Relaxed structures from a DFT study of BCl2 adsorbed on hydroxylated α-Al2O3(0001), with 15.3 bridging OH per nm²

They can include metastable forms and reference structures, such as a clean host or a free molecule. Learned potentials proposed many of the starting structures, and made any amorphous part.

The free adsorbate (BCl2, net moment 1 μB), relaxed in r2SCAN+rVV10:
3
BCl2
B 0.19 0.469 0.147
Cl -1.366 0.026 0.737
Cl 1.176 -0.496 -0.884

A slab (Al49BCl2H21O84, net moment 1 μB), relaxed in r2SCAN+rVV10 with the first 35 atoms held:
157
Lattice="12.5758 0 0 -6.2879 10.891 0 0 0 28" pbc="T T F"
Al 0.001 0 5
Al 8.085 1.556 5
Al 3.594 3.112 5
Al -0.897 4.668 5
Al 7.187 6.224 5
Al 2.696 7.78 5
Al -1.796 9.335 5
O 11.002 0.59 5.137
O 1.299 1.069 5.137
O 3.871 1.453 5.137
O 6.511 2.146 5.137
O 9.383 2.625 5.137
O -0.621 3.009 5.137
O 2.019 3.702 5.137
O 4.892 4.181 5.137
O 7.464 4.565 5.137
O -2.472 5.258 5.137
O 0.401 5.737 5.137
O 2.972 6.121 5.137
O 5.612 6.814 5.137
O -4.091 7.293 5.137
O -1.519 7.677 5.137
O 1.121 8.369 5.137
O 3.994 8.848 5.137
O 6.565 9.233 5.137
O -3.37 9.925 5.137
O -0.498 10.404 5.137
O 2.074 10.789 5.137
Al 5.391 1.038 6.002
Al 0.899 2.594 6.002
Al 8.984 4.149 6.002
Al 4.492 5.705 6.002
Al 0.001 7.261 6.002
Al -4.49 8.817 6.002
Al 3.594 10.373 6.002
Al 2.699 0.519 6.281
Al 10.78 2.075 6.279
Al 6.287 3.632 6.279
Al 1.798 5.188 6.283
Al -2.693 6.744 6.279
Al 5.39 8.297 6.283
Al 0.899 9.852 6.282
O 4.277 0.063 7.279
O 6.789 0.557 7.274
O 9.602 0.934 7.287
O -0.215 1.619 7.284
O 2.295 2.111 7.283
O 5.105 2.487 7.276
O 7.863 3.179 7.27
O 10.384 3.669 7.277
O 0.612 4.041 7.282
O 3.377 4.732 7.279
O 5.889 5.228 7.276
O 8.697 5.602 7.277
O -1.112 6.288 7.278
O 1.401 6.781 7.28
O 4.208 7.158 7.278
O 6.971 7.848 7.28
O -3.091 8.336 7.275
O -0.281 8.709 7.277
O 2.482 9.402 7.281
O 4.992 9.903 7.289
O -4.771 10.271 7.282
Al 0.01 0 8.145
Al 8.073 1.556 8.142
Al 3.597 3.11 8.153
Al -0.898 4.67 8.15
Al 7.181 6.226 8.154
Al 2.699 7.779 8.156
Al -1.791 9.329 8.153
Al 5.383 1.031 8.614
Al 0.906 2.593 8.613
Al 8.969 4.17 8.597
Al 4.49 5.704 8.615
Al 0.004 7.256 8.615
Al -4.486 8.811 8.614
Al 3.594 10.374 8.62
O 9.161 2.53 9.427
O 8.364 0.123 9.464
O 11.206 0.515 9.507
O 1.099 0.969 9.501
O 3.865 1.671 9.46
O 6.687 2.027 9.465
O -0.616 3.2 9.478
O 2.207 3.591 9.462
O 4.707 4.071 9.463
O 7.458 4.789 9.459
O -2.279 5.137 9.456
O 0.22 5.616 9.466
O 2.975 6.344 9.466
O 5.797 6.7 9.466
O 8.304 7.181 9.464
O -1.515 7.891 9.462
O 1.309 8.253 9.468
O 3.812 8.745 9.468
O 6.556 9.452 9.452
O -3.177 9.807 9.457
O -0.676 10.292 9.464
Al 10.692 2.111 10.299
Al 2.718 0.504 10.402
Al 6.287 3.626 10.391
Al 1.81 5.181 10.398
Al -2.684 6.729 10.392
Al 5.39 8.283 10.41
Al 0.903 9.846 10.395
Al 8.049 1.566 10.722
Al 3.576 3.125 10.725
Al -0.897 4.676 10.729
Al 7.171 6.239 10.725
Al 2.675 7.796 10.73
Al -1.81 9.345 10.725
Al -6.27 10.858 10.707
O 9.632 1.131 11.542
O -2.017 3.514 11.534
O -4.733 10.388 11.535
O 6.946 0.438 11.617
O 2.427 2 11.573
O 5.115 2.647 11.562
O 7.664 3.094 11.613
H 8.402 3.726 11.633
O 0.638 4.194 11.573
O 3.178 4.647 11.624
O 6.037 5.109 11.6
O 8.713 5.749 11.564
O -1.317 6.188 11.627
O 1.547 6.662 11.607
O 4.214 7.327 11.578
O 6.763 7.756 11.62
O -2.935 8.208 11.602
O -0.269 8.871 11.568
O 2.277 9.322 11.624
O 5.132 9.798 11.572
H 3.033 9.933 11.645
O -2.21 10.867 11.619
H 4.823 0.598 11.665
H 3.934 5.257 11.657
H -0.568 6.806 11.666
H 7.501 8.386 11.666
H 0.56 2.106 11.781
O -0.206 1.482 11.93
H 7.323 0.165 12.457
H 9.743 1.41 12.458
H 2.639 1.77 12.484
H 5.274 2.859 12.481
H -1.885 3.316 12.47
H 0.781 4.428 12.491
H 6.389 4.841 12.452
H 8.878 5.998 12.474
H 1.911 6.39 12.453
H 4.399 7.57 12.485
H -2.578 7.95 12.454
H -0.107 9.115 12.479
H 5.348 9.709 12.508
H -4.566 10.572 12.465
B -0.361 1.13 13.361
Cl 1.233 1.095 14.297
Cl 10.975 2.189 14.267

A slab (Al49BCl2H21O84, net moment 1 μB), relaxed in r2SCAN+rVV10 with the first 35 atoms held:
157
Lattice="12.5758 0 0 -6.2879 10.891 0 0 0 28" pbc="T T F"
Al 0.001 0 5
Al 8.085 1.556 5
Al 3.594 3.112 5
Al -0.897 4.668 5
Al 7.187 6.224 5
Al 2.696 7.78 5
Al -1.796 9.335 5
O 11.002 0.59 5.137
O 1.299 1.069 5.137
O 3.871 1.453 5.137
O 6.511 2.146 5.137
O 9.383 2.625 5.137
O -0.621 3.009 5.137
O 2.019 3.702 5.137
O 4.892 4.181 5.137
O 7.464 4.565 5.137
O -2.472 5.258 5.137
O 0.401 5.737 5.137
O 2.972 6.121 5.137
O 5.612 6.814 5.137
O -4.091 7.293 5.137
O -1.519 7.677 5.137
O 1.121 8.369 5.137
O 3.994 8.848 5.137
O 6.565 9.233 5.137
O -3.37 9.925 5.137
O -0.498 10.404 5.137
O 2.074 10.789 5.137
Al 5.391 1.038 6.002
Al 0.899 2.594 6.002
Al 8.984 4.149 6.002
Al 4.492 5.705 6.002
Al 0.001 7.261 6.002
Al -4.49 8.817 6.002
Al 3.594 10.373 6.002
Al 2.697 0.52 6.28
Al 10.781 2.076 6.28
Al 6.288 3.631 6.278
Al 1.797 5.188 6.283
Al -2.693 6.742 6.279
Al 5.389 8.297 6.283
Al 0.9 9.852 6.282
O 4.276 0.064 7.28
O 6.79 0.557 7.274
O 9.606 0.933 7.286
O -0.213 1.619 7.283
O 2.295 2.11 7.282
O 5.106 2.487 7.276
O 7.865 3.177 7.272
O 10.383 3.672 7.276
O 0.612 4.043 7.279
O 3.378 4.732 7.277
O 5.89 5.226 7.273
O 8.696 5.602 7.278
O -1.117 6.291 7.28
O 1.399 6.782 7.278
O 4.209 7.157 7.277
O 6.971 7.846 7.279
O -3.092 8.338 7.279
O -0.284 8.71 7.278
O 2.483 9.402 7.28
O 4.996 9.901 7.29
O -4.772 10.272 7.285
Al 8.08 1.552 8.143
Al 7.179 6.223 8.148
Al -1.792 9.334 8.149
Al 0.009 0.004 8.152
Al 3.596 3.111 8.153
Al -0.897 4.671 8.156
Al 2.698 7.778 8.156
Al 5.386 1.036 8.611
Al 0.904 2.6 8.614
Al 8.973 4.162 8.597
Al 4.484 5.7 8.612
Al 0.001 7.259 8.616
Al -4.485 8.813 8.609
Al 3.603 10.371 8.621
O 9.174 2.525 9.433
O 8.372 0.121 9.463
O 11.217 0.502 9.505
O 1.099 0.972 9.507
O 3.869 1.68 9.457
O 6.695 2.021 9.465
O -0.623 3.21 9.461
O 2.211 3.598 9.454
O 4.712 4.07 9.461
O 7.456 4.779 9.457
O -2.288 5.138 9.462
O 0.207 5.626 9.463
O 2.971 6.346 9.462
O 5.796 6.69 9.461
O 8.296 7.183 9.468
O -1.525 7.902 9.47
O 1.308 8.258 9.465
O 3.815 8.739 9.464
O 6.567 9.438 9.459
O -3.183 9.815 9.468
O -0.671 10.295 9.458
Al 10.723 2.111 10.303
Al 2.72 0.534 10.4
Al 6.288 3.606 10.391
Al 1.798 5.193 10.403
Al -2.697 6.737 10.378
Al 5.392 8.271 10.4
Al 0.912 9.847 10.393
Al 8.071 1.561 10.723
Al 3.576 3.148 10.723
Al -0.914 4.69 10.746
Al 7.157 6.199 10.715
Al 2.679 7.796 10.732
Al -1.797 9.367 10.713
Al -6.254 10.832 10.723
O 9.655 1.121 11.539
O 0.633 4.25 11.534
O 4.094 0 11.601
O 6.959 0.437 11.614
H 4.838 0.623 11.65
O 2.408 2.033 11.566
O 5.107 2.638 11.561
O 7.672 3.083 11.615
O -2.017 3.514 11.566
H 8.422 3.7 11.641
O 3.176 4.662 11.62
O 6.033 5.079 11.6
O 8.713 5.766 11.553
O -1.348 6.228 11.618
O 1.536 6.685 11.592
O 4.219 7.314 11.569
O 6.746 7.7 11.636
O -2.987 8.276 11.621
O -0.276 8.879 11.571
O 2.284 9.323 11.622
O 5.156 9.763 11.559
H 3.035 9.94 11.648
O -4.717 10.529 11.613
H 0.666 2.007 11.688
H 3.921 5.283 11.657
H -0.58 6.824 11.659
H 7.562 8.208 11.675
O -0.197 1.519 11.858
H -4.281 9.744 11.953
H 7.329 0.164 12.457
H 9.791 1.379 12.459
H 2.613 1.749 12.462
H 5.263 2.858 12.479
H -1.752 3.206 12.464
H 0.833 4.162 12.47
H 6.382 4.821 12.455
H 8.904 5.931 12.476
H 1.825 6.389 12.458
H 4.4 7.54 12.482
H -2.61 7.98 12.455
H -0.111 9.123 12.481
H 5.328 9.649 12.499
B -0.545 1.73 13.292
Cl 11.453 0.258 14.223
Cl 0.763 2.63 14.221

A slab (Al49BCl2H21O84, net moment 1 μB), relaxed in r2SCAN+rVV10 with the first 35 atoms held:
157
Lattice="12.5758 0 0 -6.2879 10.891 0 0 0 28" pbc="T T F"
Al 0.001 0 5
Al 8.085 1.556 5
Al 3.594 3.112 5
Al -0.897 4.668 5
Al 7.187 6.224 5
Al 2.696 7.78 5
Al -1.796 9.335 5
O 11.002 0.59 5.137
O 1.299 1.069 5.137
O 3.871 1.453 5.137
O 6.511 2.146 5.137
O 9.383 2.625 5.137
O -0.621 3.009 5.137
O 2.019 3.702 5.137
O 4.892 4.181 5.137
O 7.464 4.565 5.137
O -2.472 5.258 5.137
O 0.401 5.737 5.137
O 2.972 6.121 5.137
O 5.612 6.814 5.137
O -4.091 7.293 5.137
O -1.519 7.677 5.137
O 1.121 8.369 5.137
O 3.994 8.848 5.137
O 6.565 9.233 5.137
O -3.37 9.925 5.137
O -0.498 10.404 5.137
O 2.074 10.789 5.137
Al 5.391 1.038 6.002
Al 0.899 2.594 6.002
Al 8.984 4.149 6.002
Al 4.492 5.705 6.002
Al 0.001 7.261 6.002
Al -4.49 8.817 6.002
Al 3.594 10.373 6.002
Al 2.694 0.521 6.278
Al 10.779 2.075 6.28
Al 6.29 3.631 6.283
Al 1.798 5.189 6.281
Al -2.695 6.74 6.28
Al 5.39 8.298 6.282
Al 0.902 9.854 6.281
O 4.274 0.065 7.281
O 6.788 0.556 7.28
O 9.6 0.93 7.281
O -0.219 1.626 7.271
O 2.301 2.122 7.273
O 5.107 2.487 7.281
O 7.869 3.173 7.282
O 10.38 3.671 7.278
O 0.612 4.05 7.279
O 3.377 4.736 7.282
O 5.889 5.225 7.281
O 8.698 5.598 7.278
O -1.115 6.291 7.281
O 1.4 6.783 7.281
O 4.21 7.157 7.282
O 6.971 7.842 7.282
O -3.093 8.338 7.277
O -0.281 8.713 7.28
O 2.482 9.399 7.283
O 4.995 9.892 7.279
O -4.775 10.266 7.274
Al -0.002 0.004 8.144
Al -1.793 9.332 8.138
Al 8.09 1.55 8.156
Al 3.596 3.117 8.153
Al -0.904 4.671 8.154
Al 7.187 6.217 8.155
Al 2.7 7.779 8.157
Al 5.394 1.037 8.607
Al 0.89 2.619 8.598
Al 8.978 4.142 8.615
Al 4.491 5.705 8.62
Al 0.002 7.261 8.615
Al -4.496 8.806 8.606
Al 3.599 10.372 8.621
O 1.111 0.976 9.413
O 8.36 0.116 9.467
O 11.203 0.469 9.47
O 3.868 1.672 9.46
O 6.694 2.026 9.47
O 9.2 2.512 9.469
O -0.624 3.236 9.461
O 2.202 3.594 9.466
O 4.701 4.068 9.473
O 7.457 4.778 9.467
O -2.292 5.143 9.467
O 0.213 5.634 9.469
O 2.975 6.346 9.472
O 5.797 6.7 9.476
O 8.297 7.177 9.462
O -1.531 7.897 9.458
O 1.308 8.259 9.471
O 3.82 8.747 9.479
O 6.584 9.452 9.472
O -3.195 9.815 9.464
O -0.694 10.298 9.472
Al 2.673 0.536 10.312
Al 10.793 2.061 10.39
Al 6.283 3.613 10.395
Al 1.798 5.191 10.397
Al -2.704 6.733 10.392
Al 5.411 8.303 10.41
Al 0.899 9.849 10.401
Al 0.048 0.027 10.725
Al 8.07 1.567 10.73
Al 3.555 3.12 10.738
Al -0.925 4.689 10.727
Al 7.158 6.221 10.726
Al 2.686 7.805 10.731
Al -1.819 9.331 10.697
O 6.928 0.442 11.607
H 4.762 0.628 11.629
O 9.615 1.083 11.567
O -0.396 1.544 11.613
O 2.399 1.96 11.554
H 0.345 2.172 11.638
O 5.096 2.623 11.569
O 7.656 3.085 11.63
O -2.042 3.545 11.607
O 0.617 4.222 11.574
O 3.162 4.639 11.639
O 6.026 5.092 11.609
O 8.704 5.759 11.568
O -1.338 6.216 11.622
O 1.555 6.674 11.611
O 4.228 7.343 11.584
O 6.784 7.744 11.637
O -2.989 8.251 11.587
O -0.291 8.879 11.561
O 2.272 9.323 11.632
O 5.233 9.789 11.637
O -2.251 10.859 11.618
H 8.405 3.704 11.658
H 3.926 5.24 11.672
H -0.59 6.836 11.657
H 7.579 8.303 11.668
H 3.007 9.959 11.659
H -1.667 3.274 12.448
H 7.281 0.162 12.455
H 9.796 1.31 12.479
H 2.505 1.714 12.477
H 5.257 2.846 12.486
H 0.775 4.474 12.484
H 6.393 4.822 12.454
H 8.884 5.989 12.48
H 1.924 6.402 12.455
H 4.383 7.602 12.492
H -2.664 8.028 12.466
H -0.156 9.065 12.491
H 5.619 9.527 12.477
H -2.774 10.87 13.016
O 3.122 0.182 13.945
Cl -1.838 8.805 14.702
B -2.907 10.235 14.924
Cl -3.59 10.466 16.529
